Relaxed surfaces of Ca4As2O (I4/mmm)

Miller indices refer to the conventional cell with roughly a = 4.5 Å, c = 15.4 Å. A slab's termination, or an adsorbate's site, needn't be the most stable one. Unless it was free, the lattice is the bulk crystal's, which may come from another functional.

A (001) slab (4 As, 8 Ca and 2 O atoms), relaxed in r2SCAN:
14
Lattice="4.5345 0 0 0 4.5345 0 0 0 27.9856" pbc="T T F"
Ca 0 0 7.602
As 2.267 2.267 7.995
O 0 0 10.049
Ca 2.267 0 10.114
Ca 0 2.267 10.114
As 2.267 2.267 12.251
Ca 0 0 12.791
Ca 2.267 2.267 15.194
As 0 0 15.735
Ca 2.267 0 17.871
Ca 0 2.267 17.871
O 2.267 2.267 17.937
As 0 0 19.99
Ca 2.267 2.267 20.384

A (101) slab (8 As, 16 Ca and 4 O atoms), relaxed in r2SCAN with the first 14 atoms held:
28
Lattice="4.5345 0 0 -2.2672 8.0214 0 0 0 31.6734" pbc="T T F"
Ca 0 6.74 11.86
O 2.267 6.74 11.86
Ca 0 1.247 12.605
As 0 4.076 13.438
Ca 2.267 6.099 14.034
As 2.267 0.1 14.63
Ca 2.267 2.93 15.464
Ca 0 5.458 16.209
O 2.267 5.458 16.209
Ca 2.267 7.986 16.954
As 0 2.795 17.788
Ca 2.267 4.817 18.384
As 0 6.84 18.98
Ca 2.267 1.648 19.814
Ca 0 7.939 7.523
O 0 0.464 7.627
Ca 0.001 2.436 8.727
As -0.001 5.343 9.165
Ca 2.267 7.205 9.585
As 2.268 1.375 10.32
Ca 2.267 4.256 11.166
Ca 0 4.12 20.579
O 2.267 4.09 20.586
Ca 2.267 6.666 21.193
As -0.002 1.528 22.246
Ca 2.269 3.785 22.912
As 0.002 5.619 23.066
Ca 2.265 0.254 23.576

A (110) slab (8 As, 16 Ca and 4 O atoms), relaxed in r2SCAN:
28
Lattice="6.4127 0 0 -3.2064 7.6944 0 0 0 27.8455" pbc="T T F"
Ca 4.478 0 7.811
O 6.266 0 9.066
As 3.327 2.196 9.216
As 0.121 5.498 9.216
Ca 0.039 2.603 9.356
Ca 3.246 5.091 9.356
Ca 1.741 0 10.406
Ca 4.923 0 10.893
O 3.181 0 12.305
As 0.023 2.121 12.346
Ca 3.203 2.603 12.34
Ca -0.004 5.092 12.34
As 3.23 5.573 12.346
Ca 1.497 0 13.786
Ca 4.703 0 14.06
O 6.387 0 15.54
As 3.23 2.121 15.499
Ca -0.004 2.603 15.505
Ca 3.203 5.092 15.505
As 0.023 5.573 15.499
Ca 1.716 0 16.953
Ca 4.947 0 17.44
Ca 3.246 2.603 18.49
Ca 0.039 5.091 18.49
As 0.121 2.196 18.63
As 3.327 5.498 18.63
O 3.059 0 18.779
Ca 1.271 0 20.035

A (103) slab (16 As, 32 Ca and 8 O atoms), relaxed in r2SCAN:
56
Lattice="9.069 0 0 -2.2672 10.2697 0 0 0 28.6095" pbc="T T F"
Ca 0.017 1.675 7.639
Ca 4.536 4.581 8.142
Ca 0.017 4.992 8.116
As 6.928 3.107 8.741
As 2.16 3.098 8.771
Ca 6.658 0.028 9.139
Ca 2.401 -0.001 9.201
O -0.01 0.228 9.189
O 4.54 0.177 9.527
As 4.525 7.013 9.581
As 0.009 7.198 9.657
Ca 6.76 8.673 10.655
Ca 2.311 8.617 10.781
Ca 0.001 1.846 11.047
Ca 2.263 5.247 11.005
Ca 6.812 5.289 10.984
Ca 4.527 1.806 11.057
As 2.235 0.095 12.296
As 6.833 0.073 12.276
Ca -0.008 7.333 12.605
O 2.27 7.267 12.642
Ca 4.544 7.275 12.608
O 6.8 7.266 12.563
As 0.001 4.167 12.916
As 4.534 4.163 12.915
Ca 6.798 9.277 14.249
Ca 6.797 2.289 14.314
Ca 2.249 5.756 14.318
Ca 6.82 5.774 14.292
Ca 2.272 9.241 14.295
Ca 2.271 2.253 14.36
As -0.001 7.362 15.694
As 4.535 7.367 15.694
Ca 0.008 4.196 16.004
O 2.269 4.264 16.047
Ca 4.525 4.255 16.002
O 6.799 4.263 15.968
As 0.032 1.165 16.313
As 4.504 1.187 16.333
Ca 2.257 6.24 17.626
Ca 6.806 6.282 17.605
Ca -0.001 9.684 17.563
Ca 4.542 9.724 17.552
Ca 6.758 2.912 17.828
Ca 2.309 2.856 17.954
As -0.009 4.332 18.952
As 4.544 4.517 19.029
O 6.796 1.083 19.083
O 2.277 1.032 19.42
Ca -0.134 1.261 19.409
Ca 4.678 1.232 19.47
As 6.909 8.432 19.839
As 2.141 8.423 19.868
Ca -0.017 6.537 20.494
Ca 4.533 6.949 20.468
Ca -0.017 9.854 20.97

A (101) slab (16 As, 32 Ca and 8 O atoms), relaxed in r2SCAN:
56
Lattice="4.5345 0 0 0 16.0429 0 0 0 32.4184" pbc="T T F"
Ca 2.267 15.931 7.521
O 0 0.404 7.632
Ca 0 2.38 8.747
Ca 2.267 10.669 8.85
As 2.267 13.397 9.193
As 0 5.164 9.334
Ca 2.267 7.022 9.435
Ca 0 15.222 9.611
As 0 9.388 10.131
As 2.267 1.3 10.343
Ca 2.267 4.158 11.191
Ca 0 12.267 11.262
Ca 0 6.725 11.776
O 2.267 6.822 11.787
O 0 14.716 11.88
Ca 2.267 14.749 11.882
Ca 2.267 9.18 12.541
Ca 0 1.195 12.634
As 2.267 12.053 13.447
As 0 4.054 13.496
Ca 2.267 6.124 13.996
Ca 0 14.112 14.073
As 2.267 0.078 14.643
As 0 8.133 14.578
Ca 2.267 2.929 15.437
Ca 0 10.941 15.476
Ca 0 5.491 16.18
O 2.267 5.536 16.199
O 0 13.402 16.219
Ca 2.267 13.447 16.239
Ca 2.267 7.997 16.942
Ca 0 16.009 16.982
As 0 2.816 17.775
As 2.267 10.804 17.841
Ca 2.267 4.826 18.346
Ca 0 12.814 18.422
As 2.267 14.884 18.922
As 0 6.884 18.971
Ca 2.267 1.699 19.784
Ca 0 9.757 19.877
Ca 0 4.189 20.537
O 2.267 4.221 20.538
O 0 12.116 20.631
Ca 2.267 12.213 20.642
Ca 2.267 6.67 21.156
Ca 0 14.78 21.227
As 0 1.594 22.075
As 2.267 9.55 22.287
Ca 2.267 3.715 22.807
Ca 0 11.915 22.983
As 2.267 13.773 23.084
As 0 5.541 23.226
Ca 0 8.269 23.568
Ca 2.267 0.515 23.672
O 2.267 2.491 24.786
Ca 0 3.006 24.898

A (103) slab (16 As, 32 Ca and 8 O atoms), relaxed in r2SCAN:
56
Lattice="9.069 0 0 -2.2672 10.2697 0 0 0 28.7033" pbc="T T F"
Ca 6.816 3.472 7.982
Ca -0.078 8.993 8.046
Ca 2.362 5.675 8.236
O 2.275 0.7 8.916
Ca 4.448 1.28 9.14
As 0.146 4.217 9.117
Ca 0.093 1.291 9.17
O 6.813 1.579 9.206
As 4.46 4.17 9.222
As 2.245 8.26 9.517
As 6.821 8.367 9.663
Ca 4.539 9.936 10.648
Ca 4.758 6.517 10.905
Ca -0.172 6.465 10.957
Ca -0.012 10.02 11.011
Ca 2.262 3.291 11.149
Ca 6.805 3.067 11.18
As 4.516 1.295 12.288
As 0.032 1.356 12.336
Ca 2.276 8.444 12.568
O 4.535 8.537 12.551
O 0.004 8.545 12.715
Ca 6.794 8.585 12.668
As 2.244 5.437 13.039
As 6.81 5.424 12.994
Ca 6.748 0.239 14.263
Ca 4.479 3.595 14.313
Ca 4.533 7.035 14.32
Ca 2.323 0.185 14.39
Ca 0.054 3.541 14.441
Ca 0.002 7.015 14.384
As 2.29 8.613 15.664
As 6.793 8.626 15.709
O 4.531 5.505 15.989
Ca 6.81 5.464 16.036
Ca 2.258 5.605 16.136
O -0.001 5.513 16.152
As 6.77 2.424 16.368
As 2.286 2.485 16.415
Ca -0.003 0.712 17.523
Ca 4.539 0.489 17.555
Ca 4.547 4.029 17.692
Ca 4.706 7.585 17.747
Ca -0.223 7.532 17.798
Ca -0.004 4.113 18.055
As 6.782 5.682 19.041
As 2.29 5.789 19.186
O -0.012 2.201 19.497
Ca 6.709 2.489 19.533
As 0.074 9.88 19.481
Ca 2.354 2.5 19.563
As 4.388 9.833 19.586
O 4.527 3.08 19.787
Ca 2.173 8.375 20.467
Ca -0.014 0.308 20.721
Ca 4.613 5.057 20.657

A (213) slab (24 As, 48 Ca and 12 O atoms), relaxed in r2SCAN:
84
Lattice="10.1394 0 0 -2.0279 16.5476 0 0 0 26.3352" pbc="T T F"
Ca 1.758 0.007 7.528
Ca 2.457 13.308 7.94
Ca 3.249 4.98 8.148
As 5.847 6.015 8.444
Ca 5.095 0.082 8.524
Ca 3.909 8.316 8.491
As 5.022 14.415 8.467
As 3.14 2.253 8.627
O 9.095 7.871 8.673
As 2.402 10.748 8.716
O -1.973 16.323 8.651
Ca 7.197 8.573 9.193
Ca 8.22 0.438 9.321
Ca 9.119 5.953 9.536
Ca 7.98 14.239 9.576
Ca 5.119 11.629 9.66
Ca 6.144 3.413 9.752
Ca 0.222 9.138 9.761
As 0.998 14.982 9.861
O 6.14 0.99 10.219
As 2.093 6.683 10.222
O 5.114 9.193 10.168
Ca 0.947 0.923 10.396
As 8.077 11.418 10.482
As 9.085 3.132 10.667
Ca 0.979 12.18 11.184
Ca 4.059 1.189 11.316
Ca 5.091 6.562 11.344
Ca 3.088 9.447 11.288
Ca 4.142 14.844 11.377
Ca 1.938 4.008 11.454
As 8.061 7.399 12.084
Ca 6.146 9.725 12.128
O 1.036 9.879 12.061
As 7.095 15.716 12.125
O 2.02 1.482 12.283
Ca 7.167 1.476 12.266
As 5.038 3.812 12.488
As 4.097 12.149 12.523
Ca -1.006 10.08 12.943
Ca 0.959 7.324 13.053
Ca 7.172 12.875 13.1
Ca -0.075 15.675 13.235
Ca 8.167 4.678 13.282
Ca -0.008 1.922 13.392
As 4.087 8.19 13.847
As 3.001 16.4 13.812
Ca 1.959 10.526 14.07
O 7.106 10.52 14.052
Ca 2.98 2.276 14.207
As 0.002 12.833 14.21
O 8.09 2.122 14.274
As 1.064 4.603 14.251
Ca 7.187 7.993 14.881
Ca 6.038 2.555 15.047
Ca 4.034 5.439 14.991
Ca 5.066 10.813 15.02
Ca 2.956 13.705 14.959
Ca 6.119 16.369 15.151
As 0.041 8.869 15.668
As 1.049 0.583 15.853
Ca 8.178 11.078 15.939
As 7.033 5.319 16.113
O 2.986 11.011 16.116
O 4.012 2.808 16.167
As 6.099 13.567 16.474
Ca 8.903 2.864 16.575
Ca 2.982 8.588 16.583
Ca 4.006 0.373 16.675
Ca 0.006 6.048 16.799
Ca -0.883 14.31 16.759
Ca 0.905 11.563 17.014
Ca 1.929 3.429 17.142
As 6.724 1.254 17.62
O 0.03 4.13 17.662
As 5.985 9.749 17.709
O -1.069 12.226 17.684
Ca 5.216 3.686 17.844
Ca 4.03 11.92 17.811
As 3.279 5.987 17.892
As 2.076 14.134 17.868
Ca 5.877 7.021 18.187
Ca 4.641 15.241 18.395
Ca 7.368 11.994 18.807

A (316) slab (36 As, 72 Ca and 18 O atoms), relaxed in r2SCAN:
126
Lattice="12.3179 0 0 4.6048 20.5238 0 0 0 26.2844" pbc="T T F"
O 16.437 20.459 7.809
As 8.899 20.2 7.861
Ca 11.139 1.928 8.036
Ca 3.321 4.905 8.035
As 6.522 9.966 7.974
Ca 5.996 7.142 8.141
Ca 13.416 12.433 8.122
Ca 5.642 15.185 8.134
Ca 8.318 17.429 8.093
Ca 1.522 0.143 8.65
As 5.961 4.158 8.631
As 8.333 14.386 8.645
As 1.381 3.238 9.007
O 9.649 3.306 8.992
As 3.631 13.455 9.009
O 11.994 13.668 8.986
Ca 8.909 8.893 9.135
Ca 3.935 10.446 9.124
Ca 15.601 19.035 9.134
Ca 11.234 19.192 9.113
Ca 8.586 5.212 9.189
Ca 10.917 15.605 9.204
Ca 13.192 8.373 9.385
As 3.508 7.395 9.736
Ca 4.346 1.928 9.797
Ca 6.754 12.244 9.847
As 5.853 17.611 9.768
O 7.47 7.205 9.885
O 9.776 17.472 9.873
As 10.999 6.943 10.241
Ca 10.497 12.534 10.243
Ca 8.273 2.173 10.327
As 13.419 17.271 10.275
Ca 11.188 3.893 10.477
Ca 13.449 14.308 10.57
Ca 8.357 19.19 10.649
Ca 6.114 8.873 10.746
As 13.268 10.892 10.728
As 10.931 0.776 11.105
O 2.472 0.35 11.239
Ca 5.716 5.396 11.329
O 4.742 10.584 11.265
Ca 7.987 15.788 11.303
Ca 3.989 15.947 11.329
Ca 1.775 5.428 11.36
As 6.365 0.214 11.593
As 8.719 10.492 11.624
Ca 1.242 2.134 11.703
Ca 3.572 12.472 11.772
Ca 8.551 7.261 11.921
Ca 10.865 17.64 11.913
O 12.42 4.07 12.413
As 8.492 4.328 12.365
Ca 3.203 9.095 12.447
As 10.829 14.567 12.377
Ca 5.479 19.442 12.37
Ca 11.388 9.114 12.524
O 14.591 14.243 12.516
Ca 13.742 19.516 12.554
As 6.106 13.99 12.731
As 3.825 3.737 12.8
Ca 3.756 0.66 13.142
Ca 11.081 5.742 13.104
Ca 6.058 10.922 13.142
Ca 13.354 16.102 13.18
As 8.291 18.107 13.484
As 6.011 7.854 13.553
Ca 10.692 2.328 13.731
O 9.843 7.601 13.768
Ca 8.913 12.749 13.837
Ca 13.047 12.73 13.761
Ca 6.638 2.402 13.914
As 13.605 7.277 13.908
As 15.943 17.516 13.92
O 12.014 17.774 13.871
Ca 1.252 4.204 14.371
Ca 3.565 14.583 14.363
Ca 8.544 9.372 14.513
Ca 10.874 19.71 14.582
As 1.147 1.106 14.692
As 3.397 11.351 14.66
Ca 10.341 16.416 14.925
O 5.039 0.97 15.045
Ca 8.127 5.897 14.956
Ca 4.129 6.056 14.981
O 7.375 11.26 15.02
Ca 6.4 16.448 14.956
As 8.899 0.544 15.179
Ca 6.002 12.97 15.539
Ca 3.759 2.654 15.635
As 11.166 10.952 15.556
Ca 10.985 7.536 15.714
Ca 13.246 17.951 15.808
As 11.015 4.573 16.009
Ca 13.937 9.31 16.042
As 13.435 14.901 16.044
Ca 16.161 19.671 15.957
O 2.34 4.372 16.411
Ca 5.362 9.6 16.437
O 4.647 14.639 16.399
As 6.264 4.233 16.517
As 8.608 14.449 16.548
Ca 7.77 19.916 16.488
Ca 11.242 13.471 16.9
Ca 8.833 2.809 17.15
Ca 13.517 6.239 17.08
Ca 3.207 12.951 17.149
Ca 15.849 16.632 17.096
Ca 0.883 2.652 17.172
Ca 8.181 11.398 17.16
O 12.44 8.176 17.298
As 8.485 8.389 17.276
O 14.785 18.538 17.293
As 10.736 18.606 17.277
Ca 5.989 1.177 17.635
As 3.784 7.458 17.64
As 6.156 17.686 17.653
Ca 6.12 14.701 18.143
Ca 3.799 4.415 18.192
Ca 6.474 6.659 18.15
Ca 11.018 9.411 18.162
Ca 8.796 16.939 18.25
Ca 13.295 19.916 18.248
As 5.594 11.878 18.311
As 3.217 1.644 18.423
O 7.998 1.385 18.475

A (112) slab (16 As, 32 Ca and 8 O atoms), relaxed in r2SCAN:
56
Lattice="8.3357 0 0 0 12.8255 0 0 0 26.8587" pbc="T T F"
O 0.389 0 7.768
Ca 2.372 0 8.467
As 1.821 3.467 8.569
As 1.821 9.359 8.569
Ca 7.791 1.588 8.737
Ca 7.791 11.238 8.737
Ca 2.559 6.413 8.875
Ca 7.693 4.801 9.087
Ca 7.693 8.024 9.087
As 5.112 0 9.662
Ca 4.465 3.15 9.71
As 5.25 6.413 9.678
Ca 4.465 9.675 9.71
O 6.819 3.214 10.269
O 6.819 9.612 10.269
As 0.71 0 11.307
As 0.643 6.413 11.316
Ca 1.234 3.185 11.525
Ca 1.234 9.64 11.525
Ca 6.504 1.569 11.823
Ca 6.504 11.256 11.823
Ca 6.418 4.795 11.985
Ca 6.418 8.03 11.985
Ca 3.458 0 12.39
Ca 3.411 6.413 12.574
As 3.918 3.206 12.713
As 3.918 9.62 12.713
O 5.928 0 13.401
O 5.81 6.413 13.458
As 7.82 3.207 14.146
As 7.82 9.619 14.146
Ca 8.327 0 14.284
Ca 8.28 6.413 14.468
Ca 5.32 1.618 14.874
Ca 5.32 11.208 14.874
Ca 5.234 4.843 15.036
Ca 5.234 7.982 15.036
Ca 2.169 3.228 15.334
Ca 2.169 9.598 15.334
As 2.759 0 15.542
As 2.693 6.413 15.552
O 4.919 3.199 16.589
O 4.919 9.627 16.589
Ca 7.273 3.262 17.148
Ca 7.273 9.563 17.148
As 6.488 0 17.181
As 6.626 6.413 17.197
Ca 4.045 1.612 17.772
Ca 4.045 11.214 17.772
Ca 0.843 0 17.984
Ca 3.947 4.825 18.122
Ca 3.947 8.001 18.122
As 1.581 2.946 18.29
As 1.581 9.879 18.29
Ca 1.03 6.413 18.392
O 3.014 6.413 19.091

A (111) slab (28 As, 56 Ca and 14 O atoms), relaxed in r2SCAN with the first 36 atoms held:
98
Lattice="12.8255 0 0 -3.2064 15.7192 0 0 0 26.0063" pbc="T T F"
As 0 9.597 11.079
As 6.413 9.597 11.079
Ca 3.206 10.113 11.187
Ca 9.619 10.113 11.187
Ca 0 12.485 11.681
Ca 6.413 12.485 11.681
As 3.206 13.001 11.788
As 9.619 13.001 11.788
Ca 1.603 7.206 12.218
Ca 4.81 7.206 12.218
Ca 8.016 7.206 12.218
Ca 11.222 7.206 12.218
O 0 15.065 12.218
O 6.413 15.065 12.218
As 0 1.41 12.649
As 6.413 1.41 12.649
Ca 3.206 1.926 12.756
Ca 9.619 1.926 12.756
Ca 0 4.298 13.25
Ca 6.413 4.298 13.25
As 3.206 4.814 13.358
As 9.619 4.814 13.358
O 0 6.879 13.788
O 6.413 6.879 13.788
Ca -1.603 14.738 13.788
Ca 1.603 14.738 13.788
Ca 4.81 14.738 13.788
Ca 8.016 14.738 13.788
As 3.206 8.943 14.218
As 9.619 8.943 14.218
Ca 0 9.459 14.326
Ca 6.413 9.459 14.326
Ca 3.206 11.831 14.82
Ca 9.619 11.831 14.82
As 0 12.347 14.927
As 6.413 12.347 14.927
O 6.356 8.623 7.691
Ca 8.38 0.236 7.754
Ca 1.929 0.394 7.776
Ca 6.085 10.688 8.001
As 9.947 10.129 8.123
As 2.96 10.221 8.167
Ca 0 10.947 8.289
Ca 9.548 12.871 8.744
As 6.381 13.552 8.713
As -0.164 13.685 8.743
Ca 3.185 13.128 8.756
Ca 4.852 7.822 8.895
Ca 7.976 8.022 8.87
O 3.383 15.61 8.976
O 0.17 0.34 9.061
Ca 11.213 7.822 9.138
Ca 1.611 7.893 9.14
As 3.194 2.137 9.643
As 9.486 2.107 9.631
Ca -0.025 2.538 9.795
Ca 6.372 2.558 9.811
As 0.002 5.506 10.145
As 6.391 5.441 10.258
Ca 3.231 4.884 10.4
Ca 9.491 4.888 10.377
Ca 1.521 15.445 10.397
Ca 7.945 15.465 10.355
O 3.185 7.323 10.53
O 9.62 7.309 10.529
Ca -1.673 15.385 10.737
Ca 4.753 15.365 10.744
Ca 4.74 6.562 15.267
Ca 11.165 6.581 15.266
O 3.209 14.624 15.476
O 9.597 14.633 15.477
Ca 6.281 1.323 15.623
Ca 0.028 1.355 15.613
Ca 7.935 6.498 15.612
Ca 1.531 6.481 15.651
As 3.18 0.782 15.753
As 9.626 0.717 15.855
Ca 9.578 3.642 16.194
Ca 3.182 3.696 16.204
As -0.156 4.123 16.378
As 6.418 4.08 16.364
O 3.38 5.898 16.947
Ca 4.801 14.117 16.87
Ca 8.026 14.053 16.866
O 9.793 6.357 17.035
Ca 1.564 13.915 17.138
Ca -1.56 14.126 17.112
As 6.252 8.259 17.262
As -0.03 8.394 17.292
Ca 9.594 8.817 17.25
Ca 3.136 9.066 17.264
Ca 6.412 10.997 17.719
As 9.372 11.727 17.839
As 3.536 11.811 17.884
Ca -0.335 11.255 18.005
Ca 5.142 5.829 18.228
Ca 11.579 5.999 18.256
O -0.058 13.319 18.316

A (217) slab (28 As, 56 Ca and 14 O atoms), relaxed in r2SCAN:
98
Lattice="10.1394 0 0 2.0279 20.936 0 0 0 25.454" pbc="T T F"
Ca 11.178 19.496 7.683
Ca 2.463 9.83 7.776
O 6.009 19.434 7.877
Ca 4.172 20.403 7.888
As 4.225 12.603 8.285
As 2.906 17.485 8.258
As 3.36 2.311 8.428
Ca 9.645 6.31 8.353
As 2.294 7.025 8.375
Ca 10.42 16.387 8.412
Ca 7.155 20.893 8.873
Ca 5.909 10.432 9
Ca 6.922 13.774 9.008
O 2.058 20.854 8.98
Ca 5.996 3.419 9.118
O 1.042 10.296 9.216
Ca 5.86 17.878 9.289
As 7.808 8.229 9.565
As 9.213 18.8 9.645
Ca 4.88 7.256 9.729
Ca 9.189 10.962 9.673
As 9.052 3.785 9.826
As 9.921 14.033 9.777
Ca 8.302 0.79 9.929
Ca 3.23 15.108 9.991
Ca 2.261 4.662 10.059
Ca 1.157 1.518 10.196
Ca 2.038 11.963 10.241
O 7.1 11.821 10.324
O 6.207 1.448 10.45
Ca 1.253 8.632 10.786
Ca 2.207 19.086 10.803
Ca 5.029 12.457 11.241
As 6.054 15.477 11.226
Ca 4.098 1.975 11.293
As 4.115 9.643 11.269
As 5.11 20.117 11.26
As 5.104 4.971 11.428
Ca 8.165 6.115 11.759
O 3.007 13.265 11.846
Ca 9.12 16.552 11.821
O 2.06 2.72 11.986
Ca 8.142 13.144 12.001
Ca 7.146 2.716 12.137
Ca 7.112 9.837 12.144
Ca 8.125 20.327 12.238
As 10.111 10.958 12.633
As 9.178 0.529 12.691
Ca 10.172 3.449 12.732
Ca 11.121 13.894 12.722
As 1.042 6.385 12.821
As 1.976 16.813 12.763
Ca 5.056 17.952 13.216
Ca 4.041 7.506 13.31
Ca 4.007 14.627 13.317
Ca 3.012 4.199 13.453
O 9.094 14.622 13.468
Ca 2.034 0.791 13.633
O 8.146 4.078 13.608
Ca 2.988 11.228 13.695
As 6.049 12.372 14.026
As 5.1 1.866 14.228
Ca 6.124 4.886 14.213
As 7.039 7.7 14.185
Ca 7.055 15.367 14.161
As 8.072 18.161 14.194
Ca 9.901 8.711 14.668
Ca 10.975 19.193 14.65
O 4.946 15.895 15.004
O 4.054 5.522 15.13
Ca 9.116 5.38 15.213
Ca 9.997 15.825 15.258
Ca 8.893 12.68 15.395
Ca 7.923 2.235 15.463
Ca 2.851 16.552 15.525
As 2.101 13.558 15.628
As 1.232 3.31 15.677
Ca 6.273 10.087 15.725
Ca 1.965 6.381 15.781
As 3.969 19.479 15.809
As 3.345 9.114 15.889
O 10.111 7.046 16.238
Ca 7.321 20.401 16.165
Ca 5.158 13.924 16.336
Ca 4.232 3.569 16.446
Ca 5.245 6.911 16.454
O 11.123 17.425 16.474
Ca 6.027 17.386 16.581
Ca 0.733 0.956 17.042
As 7.793 15.032 17.026
As 8.86 10.317 17.079
Ca 1.508 11.033 17.101
As 6.928 4.74 17.169
As 10.275 20.794 17.196
Ca 9.009 17.876 17.566
O 7.172 18.845 17.577
Ca 8.691 7.513 17.678
Ca 2.004 18.783 17.771

A (114) slab (10 As, 20 Ca and 5 O atoms), relaxed in r2SCAN:
35
Lattice="6.4127 0 0 3.2064 10.0163 0 0 0 27.3354" pbc="T T F"
Ca 1.146 1.22 7.504
As 6.486 3.724 7.752
Ca 3.471 3.947 8.25
O 0.072 0.122 8.92
Ca 6.531 5.68 9.773
Ca 8.031 9.011 9.756
As 3.243 6.268 9.937
As 3.136 1.48 10.005
Ca 4.712 8.957 10.07
Ca 6.286 1.967 10.358
O 6.458 7.811 10.977
Ca 3.165 3.829 12.016
As 6.427 4.214 12.418
Ca 4.85 6.891 12.426
Ca 8.067 6.961 12.403
As 3.198 9.557 12.569
Ca 3.26 0.007 12.89
O 3.227 5.911 13.668
Ca 6.466 1.798 14.445
As 3.198 2.264 14.767
Ca 1.654 4.86 14.932
Ca 4.85 4.931 14.91
As 6.427 7.608 14.917
Ca 3.165 7.993 15.32
O 6.458 4.01 16.358
Ca 6.286 9.854 16.978
As 6.343 0.325 17.331
Ca 4.712 2.865 17.266
As 3.243 5.554 17.399
Ca 1.618 2.81 17.579
Ca 6.531 6.141 17.562
O 3.278 1.683 18.416
Ca 3.471 7.874 19.086
As 6.486 8.098 19.583
Ca 4.352 0.585 19.831
